Relaxed surfaces of C5Hf6Hg4 (P-3m1)

Miller indices refer to the conventional cell with roughly a = 3.3 Å, c = 26.2 Å. A slab's termination, or an adsorbate's site, needn't be the most stable one. Unless it was free, the lattice is the bulk crystal's, which may come from another functional.

A (0001) slab (5 C, 6 Hf and 4 Hg atoms), relaxed in r2SCAN:
15
Lattice="3.3042 0 0 -1.6521 2.8615 0 0 0 38.3351" pbc="T T F"
Hg 0 0 7.4
Hg 0 0 10.293
Hf 0 1.908 12.63
C 1.652 0.954 13.764
Hf 0 0 15.232
C 0 1.908 16.487
Hf 1.652 0.954 17.852
C 0 0 19.168
Hf 0 1.908 20.483
C 1.652 0.954 21.848
Hf 0 0 23.103
C 0 1.908 24.571
Hf 1.652 0.954 25.705
Hg 0 0 28.042
Hg 0 0 30.935

A (01-13) slab (20 C, 24 Hf and 16 Hg atoms), relaxed in r2SCAN with the first 28 atoms held:
60
Lattice="3.3042 0 0 -1.6521 27.562 0 0 0 28.3302" pbc="T T F"
C 1.652 24.42 11.739
Hg 1.652 11.978 11.802
C 1.652 5.43 11.941
Hf 0 26.017 12.219
Hf 0 6.801 12.495
C 0 0 12.717
Hg 1.652 9.323 12.673
Hg 0 18.239 12.761
Hf 1.652 20.761 12.938
Hf 1.652 1.545 13.214
C 0 22.132 13.493
Hg 0 15.584 13.632
C 0 3.142 13.695
Hf 1.652 23.827 13.941
Hf 1.652 4.626 14.212
Hg 0 12.87 14.521
C 0 25.312 14.458
C 0 6.322 14.66
Hf 1.652 26.909 14.939
Hf 1.652 7.692 15.215
C 1.652 0.891 15.436
Hg 0 10.214 15.392
Hg 1.652 19.131 15.48
Hf 0 21.653 15.658
Hf 0 2.436 15.934
C 1.652 23.023 16.212
C 1.652 4.033 16.414
Hg 1.652 16.475 16.351
Hf 1.652 19.231 7.636
C 0 20.52 7.946
Hf 1.652 22.138 8.675
C 0 23.614 9.02
Hf 1.652 25.151 9.633
Hg 1.652 17.336 9.865
C 0 26.719 10.017
Hf 0 19.875 10.206
Hf 0 0.671 10.59
C 1.652 21.31 10.768
Hg 1.652 14.717 10.859
C 1.652 2.28 10.998
Hf 0 22.91 11.278
Hf 0 3.742 11.555
Hf 0 24.71 16.599
Hf 0 5.541 16.872
C 1.652 26.175 17.155
Hg 1.652 13.742 17.27
C 1.652 7.146 17.383
Hf 1.652 0.223 17.563
Hf 0 8.569 17.934
C 0 1.739 18.137
Hg 1.652 11.093 18.21
Hg 0 19.865 18.165
Hf 1.652 3.312 18.522
C 0 4.852 19.135
Hg 0 17.105 19.179
Hf 1.652 6.334 19.482
C 0 7.965 20.161
Hg 0 14.318 20.206
Hf 1.652 9.28 20.547
Hg 0 11.662 21.223

A (01-12) slab (20 C, 24 Hf and 16 Hg atoms), relaxed in r2SCAN:
60
Lattice="3.3042 0 0 0 26.809 0 0 0 29.9167" pbc="T T F"
Hf 1.652 19.745 7.617
C 0 20.974 8.101
Hf 1.652 22.487 9.021
C 0 23.899 9.524
Hg 1.652 17.643 9.597
Hf 0 20.082 10.274
Hf 1.652 25.354 10.291
Hg 1.652 14.992 10.358
C 0 0.049 10.815
Hg 1.652 12.204 11.017
C 1.652 21.43 11.014
Hf 1.652 1.479 11.522
Hf 0 22.961 11.701
Hg 1.652 9.468 11.839
C 0 3.032 12.07
C 1.652 24.44 12.319
Hg 0 18.15 12.531
Hf 1.652 4.406 12.756
Hf 0 25.927 12.97
Hf 1.652 20.633 13.117
Hg 0 15.448 13.242
C 0 6.041 13.316
C 1.652 0.625 13.573
C 0 21.935 13.841
Hf 1.652 7.333 13.886
Hg 0 12.658 13.859
Hf 0 2.093 14.222
Hf 1.652 23.568 14.434
Hg 0 9.944 14.592
C 1.652 3.63 14.828
C 0 25.011 15.089
Hg 1.652 18.698 15.325
Hf 0 5.074 15.483
Hf 1.652 26.549 15.695
Hf 0 21.308 16.031
C 1.652 6.706 16.075
Hg 1.652 15.984 16.057
C 0 1.208 16.344
C 1.652 22.601 16.601
Hg 1.652 13.194 16.675
Hf 0 8.009 16.8
Hf 1.652 2.715 16.946
Hf 0 24.235 17.161
Hg 1.652 10.492 17.386
C 0 4.202 17.598
C 1.652 25.61 17.847
Hg 0 19.174 18.078
Hf 1.652 5.68 18.216
Hf 0 0.354 18.394
C 0 7.212 18.903
Hg 0 16.438 18.9
C 1.652 1.784 19.102
Hf 0 3.288 19.626
Hf 1.652 8.559 19.643
Hg 0 13.65 19.559
Hg 0 10.998 20.32
C 1.652 4.742 20.393
Hf 0 6.155 20.896
C 1.652 7.668 21.816
Hf 0 8.897 22.3
